Relaxed structures: SiCl3

Hydrostatic pressure was applied to SiCl3. The atoms and the lattice relaxed at each pressure.

SiCl3 (R-3), relaxed in rVV10 (our DFT code):
{"group": "R-3", "cell": {"a": 6.156, "c": 20.485}, "sites": [["Cl", "18f", 0.005, 0.3183, 0.0897], ["Si", "6c", 0, 0, 0.057]]}

SiCl3 (R-3), relaxed in r2SCAN+D3(BJ) (our DFT code):
{"group": "R-3", "cell": {"a": 6.222, "c": 20.605}, "sites": [["Cl", "18f", 0.0053, 0.6938, 0.0886], ["Si", "6c", 0, 0, 0.0564]]}

SiCl3 (R-3), relaxed in optPBE-vdW (VASP):
{"group": "R-3", "cell": {"a": 6.261, "c": 20.773}, "sites": [["Cl", "18f", 0.0049, 0.3126, 0.0885], ["Si", "6c", 0, 0, 0.0563]]}

SiCl3 (R-3), relaxed in LDA (SIESTA):
{"group": "R-3", "cell": {"a": 5.833, "c": 19.42}, "sites": [["Cl", "18f", 0.002, 0.6706, 0.5745], ["Si", "6c", 0, 0, 0.0589]]}

SiCl3 (R-3), at 2 GPa, relaxed in HSE06+D3 (VASP):
{"group": "R-3", "cell": {"a": 5.989, "c": 19.982}, "sites": [["Cl", "18f", 0.004, 0.6825, 0.0899], ["Si", "6c", 0, 0, 0.0576]]}

SiCl3 (R-3), at 2 GPa, relaxed in rVV10 (our DFT code):
{"group": "R-3", "cell": {"a": 5.913, "c": 19.627}, "sites": [["Cl", "18f", 0.0027, 0.6635, 0.758], ["Si", "6c", 0, 0, 0.0587]]}

SiCl3 (R-3), at 2 GPa, relaxed in r2SCAN+D3(BJ) (our DFT code):
{"group": "R-3", "cell": {"a": 5.923, "c": 19.616}, "sites": [["Cl", "18f", 0.0033, 0.6769, 0.0909], ["Si", "6c", 0, 0, 0.0584]]}

SiCl3 (R-3), at 2 GPa, relaxed in optPBE-vdW (VASP):
{"group": "R-3", "cell": {"a": 5.979, "c": 19.798}, "sites": [["Cl", "18f", 0.0032, 0.3265, 0.0907], ["Si", "6c", 0, 0, 0.0582]]}

SiCl3 (R-3), at 2 GPa, relaxed in LDA (SIESTA):
{"group": "R-3", "cell": {"a": 5.707, "c": 18.828}, "sites": [["Cl", "18f", 0.0026, 0.6601, 0.0927], ["Si", "6c", 0, 0, 0.0601]]}

SiCl3 (R-3), at 4 GPa, relaxed in HSE06+D3 (VASP):
{"group": "R-3", "cell": {"a": 5.82, "c": 19.367}, "sites": [["Cl", "18f", 0.003, 0.6636, 0.7577], ["Si", "6c", 0, 0, 0.0588]]}

SiCl3 (R-3), at 4 GPa, relaxed in rVV10 (our DFT code):
{"group": "R-3", "cell": {"a": 5.79, "c": 19.096}, "sites": [["Cl", "18f", 0.0018, 0.6708, 0.4252], ["Si", "6c", 0, 0, 0.0597]]}

SiCl3 (R-3), at 4 GPa, relaxed in r2SCAN+D3(BJ) (our DFT code):
{"group": "R-3", "cell": {"a": 5.787, "c": 19.066}, "sites": [["Cl", "18f", 0.0005, 0.6648, 0.2418], ["Si", "6c", 0, 0, 0.0595]]}

SiCl3 (R-3), at 4 GPa, relaxed in optPBE-vdW (VASP):
{"group": "R-3", "cell": {"a": 5.839, "c": 19.229}, "sites": [["Cl", "18f", 0.0007, 0.6651, 0.242], ["Si", "6c", 0, 0, 0.0593]]}

SiCl3 (R-3), at 4 GPa, relaxed in LDA (SIESTA):
{"group": "R-3", "cell": {"a": 5.625, "c": 18.377}, "sites": [["Cl", "18f", 0.0015, 0.3476, 0.0928], ["Si", "6c", 0, 0, 0.061]]}

SiCl3 (R-3), at 6 GPa, relaxed in HSE06+D3 (VASP):
{"group": "R-3", "cell": {"a": 5.712, "c": 18.903}, "sites": [["Cl", "18f", 0.0007, 0.331, 0.4249], ["Si", "6c", 0, 0, 0.0597]]}

SiCl3 (R-3), at 6 GPa, relaxed in rVV10 (our DFT code):
{"group": "R-3", "cell": {"a": 5.706, "c": 18.685}, "sites": [["Cl", "18f", 0.0016, 0.6593, 0.092], ["Si", "6c", 0, 0, 0.0604]]}

SiCl3 (R-3), at 6 GPa, relaxed in r2SCAN+D3(BJ) (our DFT code):
{"group": "R-3", "cell": {"a": 5.696, "c": 18.648}, "sites": [["Cl", "18f", 0.0017, 0.339, 0.0918], ["Si", "6c", 0, 0, 0.0603]]}

SiCl3 (R-3), at 6 GPa, relaxed in optPBE-vdW (VASP):
{"group": "R-3", "cell": {"a": 5.743, "c": 18.793}, "sites": [["Cl", "18f", 0.0017, 0.6622, 0.0917], ["Si", "6c", 0, 0, 0.0601]]}

SiCl3 (R-3), at 6 GPa, relaxed in LDA (SIESTA):
{"group": "R-3", "cell": {"a": 5.565, "c": 17.982}, "sites": [["Cl", "18f", 0.0008, 0.6492, 0.0926], ["Si", "6c", 0, 0, 0.0618]]}

SiCl3 (R-3), at 8 GPa, relaxed in HSE06+D3 (VASP):
{"group": "R-3", "cell": {"a": 5.633, "c": 18.524}, "sites": [["Cl", "18f", 0.0017, 0.6607, 0.0919], ["Si", "6c", 0, 0, 0.0604]]}

SiCl3 (R-3), at 8 GPa, relaxed in rVV10 (our DFT code):
{"group": "R-3", "cell": {"a": 5.641, "c": 18.338}, "sites": [["Cl", "18f", 0.0012, 0.3462, 0.092], ["Si", "6c", 0, 0, 0.0611]]}

SiCl3 (R-3), at 8 GPa, relaxed in r2SCAN+D3(BJ) (our DFT code):
{"group": "R-3", "cell": {"a": 5.627, "c": 18.301}, "sites": [["Cl", "18f", 0.0012, 0.6581, 0.0919], ["Si", "6c", 0, 0, 0.0609]]}

SiCl3 (R-3), at 8 GPa, relaxed in PBEsol+D3 (GPAW):
{"group": "R-3", "cell": {"a": 5.575, "c": 18.034}, "sites": [["Cl", "18f", 0.0006, 0.6516, 0.0922], ["Si", "6c", 0, 0, 0.0618]]}

SiCl3 (R-3), at 8 GPa, relaxed in optPBE-vdW (VASP):
{"group": "R-3", "cell": {"a": 5.671, "c": 18.428}, "sites": [["Cl", "18f", 0.0012, 0.3437, 0.0918], ["Si", "6c", 0, 0, 0.0608]]}

SiCl3 (R-3), at 8 GPa, relaxed in LDA (SIESTA):
{"group": "R-3", "cell": {"a": 5.516, "c": 17.634}, "sites": [["Cl", "18f", 0.0002, 0.355, 0.0923], ["Si", "6c", 0, 0, 0.0626]]}
